Relaxed structures: amorphous La51Al28Hf21 oxynitride with 47% N

A learned potential made each cell by melting and quenching, and DFT then relaxed it at 0 K.

A cell of the glass, with its volume free (Al12Hf9La22N26O30), relaxed in r2SCAN+rVV10:
99
Lattice="11.4462 0 0 0 11.4462 0 0 0 11.4462" pbc="T T T"
Hf 5.819 8.925 0.079
N 10.274 10.84 0.197
Hf 5.203 5.221 0.542
N 0.723 1.609 0.622
N 4.549 3.05 0.683
La 2.141 3.64 0.771
O 4.157 9.273 1.062
N 7.486 8.497 1.246
O 9.535 6.492 1.341
O 6.996 5.1 1.388
La 10.74 8.551 1.386
La 3.551 0.513 1.45
La 8.035 10.88 1.536
La 9.907 4.29 1.594
N 9.243 1.695 1.845
N 3.732 5.871 1.813
N 1.354 10.579 1.846
O 1.367 7.571 1.937
Hf 11.27 0.487 2.184
La 6.486 2.77 2.22
O 5.782 0.513 2.312
N 0.649 4.606 2.505
O 9.971 10.332 2.933
N 2.512 2.152 3.126
Al 0.985 6.329 3.136
La 7.742 6.892 3.152
La 3.11 8.81 3.152
O 3.78 10.956 3.522
N 8.792 3.886 3.731
Hf 4.172 5.728 3.776
O 10.916 7.221 3.768
Hf 9.117 1.915 3.864
Hf 0.922 3.219 3.987
N 5.162 3.877 3.954
Al 5.47 0.197 4.121
N 11.193 1.445 4.228
N 5.476 7.252 4.17
N 7.284 1.15 4.41
Al 3.731 2.764 4.393
N 2.277 6.536 4.545
O 1.517 9.549 4.942
La 2.146 0.327 5
La 10.621 9.501 4.997
O 7.986 8.679 5.174
Al 6.138 8.537 5.337
N 4.497 1.357 5.435
N 2.481 3.67 5.407
Al 9.449 4.305 5.435
Al 10.721 6.477 5.366
N 5.645 10.272 5.382
N 11.337 4.728 5.459
O 8.972 6.029 5.459
Al 1.671 5.25 5.739
La 6.281 3.101 5.868
La 7.871 11.148 6.254
N 8.81 3.134 6.726
N 11.158 7.653 6.711
La 2.064 8.14 6.704
Al 4.762 11.337 6.674
O 10.203 10.906 6.798
O 1.809 1.612 7.035
O 5.964 8.076 7.108
La 10.852 1.81 7.289
La 8.498 7.333 7.346
O 4.687 4.142 7.35
O 2.202 5.608 7.423
N 3.242 10.586 7.521
Hf 2.704 3.477 7.611
N 6.146 11.369 7.915
Al 6.249 9.514 8.175
O 7.99 9.409 8.333
O 0.645 3.56 8.397
O 7.32 5.83 8.604
La 4.951 6.25 8.573
Hf 2.322 0.667 8.753
La 7.727 3.58 8.958
La 0.17 5.704 8.975
O 2.862 8.003 8.967
O 8.693 0.869 9.095
Al 3.543 9.626 9.079
La 10.133 9.909 9.171
N 0.378 0.338 9.307
N 3.308 2.368 9.313
Al 6.982 0.411 9.513
O 9.744 7.378 9.484
O 5.181 9.205 9.497
O 6.339 1.963 10.014
O 5.417 4.446 10.022
Al 4.798 2.792 10.3
O 2.885 10.749 10.326
O 9.322 4.191 10.533
O 1.591 5.497 10.718
La 10.228 1.725 10.773
O 0.63 8.854 10.815
La 8.122 6.579 10.924
N 5.451 6.978 10.919
O 6.839 10.741 10.9
Hf 0.946 10.813 11.223
La 2.598 7.449 11.384

A cell of the glass, with its volume free (Al12Hf9La23N27O30), relaxed in r2SCAN+rVV10:
101
Lattice="11.5935 0 0 0 11.5935 0 0 0 11.5935" pbc="T T T"
O 4.137 2.693 0.054
Al 8.511 5.287 0.248
N 4.917 9.453 0.163
Al 9.933 8.368 0.259
O 4.828 6.053 0.356
O 1.399 3.836 0.457
N 0.134 8.454 0.665
O 9.491 6.693 0.757
N 8.55 9.412 0.983
O 11.394 0.944 1.093
Al 7.813 11.157 1.1
La 1.544 11.099 1.252
O 8.646 1.007 1.695
Hf 9.256 3.047 1.739
O 3.878 0.023 1.761
N 7.936 4.601 1.819
O 1.361 6.118 2.026
Hf 4.718 9.738 2.078
Al 1.084 4.241 2.205
La 4.05 6.344 2.336
La 3.915 2.304 2.512
Hf 0.82 8.162 2.511
N 2.812 8.843 2.478
O 6.727 10.725 2.503
N 10.914 3.961 2.614
N 5.966 8.046 2.589
Al 7.572 9.06 2.683
O 0.04 10.033 3.346
La 10.674 0.638 3.363
La 9.358 6.381 3.366
N 2.293 3.809 3.502
Al 7.303 4.103 3.479
O 1.416 0.868 3.595
N 5.795 3.123 3.592
N 8.735 2.785 3.762
La 7.045 1.129 3.99
N 11.315 7.518 4.173
N 8.463 8.606 4.24
Al 10.319 3.511 4.348
O 4.049 6.26 4.735
O 3.774 1.398 4.756
N 7.394 5.442 4.777
La 1.721 5.925 4.842
La 2.021 10.566 4.798
Hf 1.851 2.394 5.119
La 6.094 7.368 5.086
Hf 10.35 9.146 5.073
O 9.502 11.171 5.194
O 10.016 4.958 5.312
N 11.366 2.46 5.4
La 5.168 4.125 5.856
O 3.89 10.265 5.962
N 6.387 0.597 6.132
Al 8.423 5.008 6.288
O 0.328 10.112 6.345
N 2.384 4.023 6.53
Hf 4.397 0.643 6.591
La 7.497 10.15 6.658
N 2.171 1.158 6.895
N 1.052 6.554 6.959
La 10.39 0.875 7.061
N 7.968 3.392 7.097
O 5.478 8.581 7.084
O 9.676 8.621 7.067
La 11.407 4.547 7.192
N 5.642 5.841 7.396
Al 4.15 9.589 7.602
Hf 6.975 1.825 7.842
N 4.826 2.429 7.766
N 9.209 5.812 7.855
N 8.338 0.221 8.054
Hf 2.845 2.754 8.093
La 3.173 6.213 8.059
La 0.32 8.278 8.093
Al 6.061 7.393 8.318
O 2.696 8.82 8.273
Al 8.961 7.532 8.496
N 4.389 11.149 8.506
La 1.737 11.274 8.718
O 10.408 3.197 8.793
N 7.461 8.48 8.913
Hf 8.587 4.189 9.096
O 10.992 0.029 9.301
O 3.084 4.319 9.595
O 4.817 7.37 9.599
O 7.16 2.778 9.668
N 1.865 1.887 9.842
La 8.803 10.492 9.835
O 1.446 6.794 9.862
O 10.027 8.092 9.967
La 5.467 4.387 10.288
N 7.537 5.566 10.36
La 11.237 1.997 10.643
La 4.787 0.153 10.752
La 3.029 8.363 10.83
O 2.419 10.598 10.835
Al 2.608 3.182 10.92
O 7.13 11.511 11.134
O 9.707 3.995 11.355
La 0.141 5.989 11.404
La 6.54 7.751 11.382

A cell of the glass, with its volume free (Al13Hf9La22N27O30), relaxed in r2SCAN+rVV10:
101
Lattice="11.5893 0 0 0 11.5893 0 0 0 11.5893" pbc="T T T"
La 4.94 7.577 0.072
N 4.174 0.949 0.184
O 2.486 6.83 0.328
Hf 2.284 0.502 0.478
N 1.172 2.23 0.506
O 9.452 5.838 0.504
O 10.005 0.619 0.626
O 7.171 11.406 0.665
N 5.771 5.373 1.021
La 1.619 8.871 1.021
La 4.806 3.164 1.145
La 1.517 4.79 1.229
O 7.082 7.825 1.278
O 3.933 8.869 1.635
Hf 11.265 1.696 1.717
N 10.52 3.585 1.734
La 5.088 10.964 1.676
La 7.932 1.764 1.946
La 8.653 9.549 2.038
Al 9.735 5.263 2.173
N 2.054 11.23 2.288
Al 6.687 6.364 2.352
O 11.423 8.825 2.63
O 3.128 3.752 2.789
N 5.568 1.478 2.991
N 8.235 5.553 3.22
N 11.039 5.999 3.314
Al 4.061 8.278 3.304
N 8.525 11.512 3.404
N 5.368 6.893 3.576
Al 0.482 7.508 3.733
N 11.404 1.32 3.793
N 2.344 7.71 3.802
La 3.259 1.572 3.994
La 0.561 10.617 3.995
O 8.155 8.363 4.069
N 5.045 9.619 4.205
O 9.006 2.535 4.367
Al 9.65 0.871 4.485
La 11.198 3.652 4.512
La 3.726 5.395 4.54
Hf 9.277 6.817 4.556
La 6.407 11.396 4.884
Hf 6.207 8.075 5.152
La 7.556 4.042 5.339
N 11.271 7.911 5.423
O 3.035 3.133 5.661
O 1.433 5.232 5.668
O 2.014 11.302 5.738
O 4.551 0.788 5.933
O 7.618 6.545 5.912
O 9.988 0.036 6.059
N 9.998 5.382 6.249
Al 0.097 6.222 6.207
O 7.009 9.617 6.344
O 5.472 4.477 6.368
N 4.611 7.231 6.352
La 2.742 8.652 6.36
Al 1.959 3.912 6.813
Al 3.327 11.54 6.926
N 0.336 3.074 7.106
La 0.324 0.681 7.308
N 8.379 2.994 7.293
Al 11.245 8.428 7.253
La 4.71 2.456 7.612
La 8.587 10.368 7.626
Hf 5.242 5.971 7.711
Hf 8.68 6.529 7.727
O 0.681 7 7.684
O 0.696 9.743 7.773
Hf 10.091 3.837 7.879
N 3.737 10.037 7.859
N 9.622 8.287 8.112
N 2.799 1.094 8.329
N 3.025 4.366 8.283
O 6.894 6.643 8.617
N 5.854 0.617 9.238
N 9.385 5.332 9.255
La 7.713 2.141 9.429
O 5.692 3.895 9.449
O 10.434 2.677 9.593
O 4.376 6.297 9.631
Al 0.87 10.014 9.565
Hf 4.008 11.128 9.572
O 11.13 11.225 9.58
La 1.867 6.44 9.664
La 1.436 2.804 9.766
Al 4.1 4.535 9.789
O 8.375 11.235 9.871
O 0.623 8.404 10.284
Al 6.681 11.128 10.544
La 10.168 7.46 10.56
N 0.402 4.956 10.71
N 2.2 10.569 10.691
La 7.223 5.351 10.843
O 5.416 9.886 10.751
Al 9.881 11.11 10.838
O 3.176 4.034 11.141
Hf 10.109 4.006 11.132
N 8.111 3.275 11.425
O 9.816 9.504 11.547

A cell of the glass, with its volume free (Al12Hf9La22N26O30), relaxed in r2SCAN+rVV10:
99
Lattice="11.5853 0 0 0 11.5853 0 0 0 11.5853" pbc="T T T"
La 0.386 9.188 0.04
N 0.809 2.124 0.55
O 7.208 4.193 0.478
O 1.708 10.977 0.705
N 5.593 0.235 0.767
O 9.676 1.608 1.156
La 2.042 3.982 1.287
N 1.045 6.913 1.325
Hf 10.747 6.021 1.393
La 6.554 6.385 1.356
La 8.168 11.387 1.36
O 7.087 8.868 1.52
N 10.316 10.2 1.487
La 5.427 2.59 1.571
O 4.437 5.627 1.555
La 3.683 10.621 1.853
La 8.864 3.575 2.057
La 0.192 0.556 2.15
N 11.369 4.317 2.449
N 9.063 6.328 2.595
O 3.268 8.422 2.603
O 3.665 3.176 2.867
Al 1.818 7.377 2.902
O 6.956 4.539 3.336
O 2.031 11.398 3.467
La 10.273 9.123 3.634
O 8.45 10.669 3.58
N 6.646 1.674 3.928
La 6.601 9.354 3.856
La 4.448 5.121 4.049
Al 7.909 5.983 3.98
O 0.895 8.427 4.023
O 2.294 6.101 4.067
O 4.727 10.787 4.154
O 9.335 3.04 4.299
N 6.364 7.043 4.306
Hf 11.073 4.089 4.42
Al 5.509 0.629 5.006
Hf 7.274 3.288 5.001
La 2.822 9.322 4.988
O 10.864 10.922 5.154
La 8.933 0.631 5.342
La 1.918 0.938 5.397
N 0.456 2.708 5.52
N 11.293 5.704 5.673
N 8.199 5.477 5.782
O 6.75 11.219 5.923
Al 7.088 6.989 6.022
Hf 1.763 6.066 6.096
N 5.729 3.583 6.191
N 8.476 8.273 6.163
N 4.165 1.312 6.286
N 3.477 4.968 6.34
Hf 9.925 6.738 6.74
N 2.898 7.687 6.748
Al 4.057 3.232 6.755
O 1.841 10.555 6.782
N 8.284 2.696 7.005
Al 4.196 6.485 7.321
Al 8.308 4.576 7.402
O 5.965 7.045 7.407
La 11.179 10.163 7.465
La 11.152 3.406 7.603
La 7.236 9.731 7.63
Al 6.542 3.025 7.734
O 9.126 11.435 7.672
Al 4.717 0.415 7.823
O 11.136 7.883 7.855
O 5.022 10.241 7.914
O 1.387 5.06 8.05
N 9.696 5.354 8.315
O 3.608 3.217 8.556
N 6.045 1.574 8.748
N 6.942 4.553 8.675
La 2.85 9.332 8.685
Hf 8.075 1.035 9.015
Al 2.875 4.795 9.098
N 4.2 6.109 9.145
Al 6.054 6.105 9.124
O 0.013 2.133 9.398
N 3.857 0.416 9.499
O 0.704 10.449 9.517
La 0.053 6.231 9.729
Al 4.489 2.164 9.753
N 8.771 2.529 10.119
O 1.734 7.868 10.104
N 7.516 10.774 10.058
La 1.724 0.844 10.382
Hf 8.257 4.6 10.356
N 7.126 6.665 10.54
Hf 5.43 10.962 10.555
O 2.073 4.997 10.667
O 4.315 9.353 10.988
Hf 10.637 2.624 11.139
La 8.326 8.588 11.155
O 4.044 2.777 11.314
O 10.303 7.464 11.334
N 10.191 4.632 11.406
La 3.368 7.012 11.463

A cell of the glass, with its volume free (Al12Hf9La22N26O30), relaxed in r2SCAN+rVV10:
99
Lattice="11.5505 0 0 0 11.5505 0 0 0 11.5505" pbc="T T T"
N 10.707 7.086 0.044
O 8.443 10.632 0.018
N 4.31 3.647 0.285
Al 7.22 9.349 0.265
N 7.73 7.632 0.38
N 2.009 0.952 0.461
Al 2.244 10.684 0.504
Hf 8.871 3.943 0.62
O 4.468 7.546 0.573
O 5.759 0.91 0.68
Hf 6.133 2.904 0.818
N 1.421 3.887 0.895
O 0.903 9.652 1.112
Al 9.295 7.24 1.214
Hf 2.859 2.565 1.309
N 3.802 10.181 1.413
La 11.463 5.411 1.738
La 8.601 0.608 1.837
O 6.629 10.026 1.834
Al 5.265 11.178 1.763
La 6.345 6.15 1.902
O 8.941 5.59 1.996
O 9.765 2.898 2.121
O 1.628 7.007 2.071
Al 0.551 8.466 2.417
O 10.681 0.18 2.512
N 6.606 3.329 2.676
N 10.239 8.097 2.735
La 3.536 8.16 2.998
La 0.21 2.151 3.243
O 4.451 6.009 3.315
O 5.238 0.187 3.427
N 2.899 2.399 3.377
N 7.067 7.255 3.896
N 1.365 9.216 3.921
La 2.798 11.311 3.926
O 0.343 4.757 3.98
O 8.326 11.502 4.127
La 2.649 4.783 4.165
La 6.81 9.676 4.164
La 8.546 3.569 4.282
Hf 9.048 7.193 4.31
La 5.229 2.295 4.379
La 10.533 10.365 4.353
N 4.615 9.129 5.02
O 0.909 0.607 5.085
N 10.519 2.607 5.301
N 9.338 5.506 5.466
O 3.028 6.655 5.648
N 8.986 8.742 5.598
La 5.49 6.702 5.703
N 7.021 2.555 5.896
O 3.823 0.302 6.013
Hf 11.29 4.498 6.025
La 1.307 8.265 6.116
Al 11.267 1.258 6.268
O 1.737 3.836 6.265
O 4.802 4.299 6.542
O 10.236 11.354 6.512
La 7.913 0.514 6.556
Hf 4.371 10.068 6.795
O 0.505 6.245 6.917
La 2.56 1.884 7.222
Al 6.241 3.459 7.343
Al 8.888 5.446 7.251
Al 8.386 8.413 7.312
N 6.475 8.015 7.599
La 2.725 5.612 7.746
N 2.769 9.255 7.656
O 5.981 10.891 7.819
N 10.288 4.314 7.853
N 0.447 1.237 8.008
N 7.505 4.602 8.173
O 9.058 6.989 8.163
O 8.386 9.803 8.499
N 8.901 1.259 8.606
Hf 10.595 11.426 8.612
Al 6.578 9.467 8.722
N 5.665 2.392 8.844
Hf 9.02 3.293 8.985
O 2.534 3.386 9.132
O 0.127 9.5 9.089
Al 1.881 8.857 9.24
La 11.053 6.251 9.422
O 4.585 5.536 9.503
N 1.836 6.985 9.573
La 6.83 6.458 9.718
Hf 4.393 3.589 9.803
La 6.923 0.57 9.982
O 10.906 0.28 10.532
La 0.56 2.252 10.512
N 5.937 9.573 10.461
O 2.766 9.648 10.604
N 10.129 4.006 10.657
La 10.601 9.565 11.286
Al 4.352 9.199 11.389
O 7.957 2.219 11.529
O 7.023 4.661 11.526
La 2.823 6.069 11.455

A cell of the glass, with its volume free (Al12Hf10La21N27O29), relaxed in r2SCAN+rVV10:
99
Lattice="11.4928 0 0 0 11.4928 0 0 0 11.4928" pbc="T T T"
N 0.926 6.114 0.599
La 10.345 4.966 0.665
N 5.864 1.802 0.833
O 2.763 3.737 0.918
N 5.953 7.995 0.867
Al 5.118 6.339 0.959
La 2.225 8.31 1.062
La 8.177 1.695 1.17
Hf 1.239 2.529 1.25
O 1.636 0.544 1.41
La 4.806 11.36 1.521
Hf 7.683 7.033 1.564
O 7.44 11.054 1.654
N 3.489 6.389 1.812
O 0.236 9.257 1.791
La 4.838 3.408 2.138
N 6.4 5.47 2.112
N 0.234 3.84 2.363
Hf 1.776 5.372 2.443
O 9.135 5.78 2.81
O 8.274 3.058 3.092
N 7.916 8.323 3.151
N 2.907 9.268 3.21
La 10.336 7.944 3.345
La 0.819 10.952 3.346
O 5.632 10.144 3.355
N 3.905 1.299 3.483
La 5.227 7.801 3.53
Hf 7.666 10.27 3.476
O 0.914 6.664 3.681
O 2.937 4.121 3.758
Hf 7.618 4.754 3.792
O 9.724 10.749 3.827
La 10.506 3.312 4.266
O 5.666 4.703 4.632
N 0.802 1.692 4.721
Hf 2.155 8.135 4.681
Hf 2.76 2.25 4.822
Al 3.934 4.975 4.952
O 0.35 9.075 4.991
N 3.535 6.693 5.244
La 4.488 10.86 5.239
N 7.464 10.98 5.499
Al 9.403 11.271 5.541
O 9.618 7.499 5.693
N 8.41 4.299 5.759
O 5.811 8.443 5.799
N 9.831 1.49 6.033
N 3.026 9.223 6.224
O 2.985 0.894 6.327
O 3.585 3.777 6.288
Al 10.831 8.57 6.4
Al 0.104 1.971 6.517
O 0.06 3.844 6.672
Al 4.361 7.943 6.696
Al 8.677 2.677 6.798
N 10.096 10.151 6.867
Al 6.857 0.349 6.987
O 7.016 2.087 7.062
La 6.082 4.438 7.091
La 9.905 5.625 7.14
La 7.752 8.851 7.107
O 0.395 7.504 7.407
La 2.251 5.811 7.56
La 1.584 10.395 7.56
O 5.235 0.219 7.767
N 4.608 6.365 7.761
N 0.664 1.432 8.218
La 3.25 2.099 8.317
O 7.655 10.984 8.332
O 4.598 9.005 8.376
N 9.359 2.733 8.525
O 9.304 7.556 8.541
La 9.872 0.234 8.677
N 7.463 5.295 8.995
Al 4.547 10.609 9.049
O 5.384 3.26 9.143
Hf 0.072 3.28 9.247
N 2.002 4.167 9.29
O 6.833 8.042 9.44
N 2.912 11.352 9.422
Hf 4.774 7.273 9.507
Al 8.772 4.082 9.555
O 0.043 9.859 9.603
N 10.399 5.034 9.701
Al 8.15 6.869 9.719
La 6.629 1.374 9.791
N 2.684 7.132 9.914
La 11.295 7.55 9.915
Al 6.23 4.453 10.194
O 5.551 10.817 10.513
La 1.015 0.076 10.69
O 8.592 0.347 10.753
O 7.708 3.535 10.922
Hf 2.645 5.321 10.896
N 4.877 5.471 10.863
N 0.04 2.469 11.147
La 7.505 9.655 11.093
N 8.925 7.189 11.408
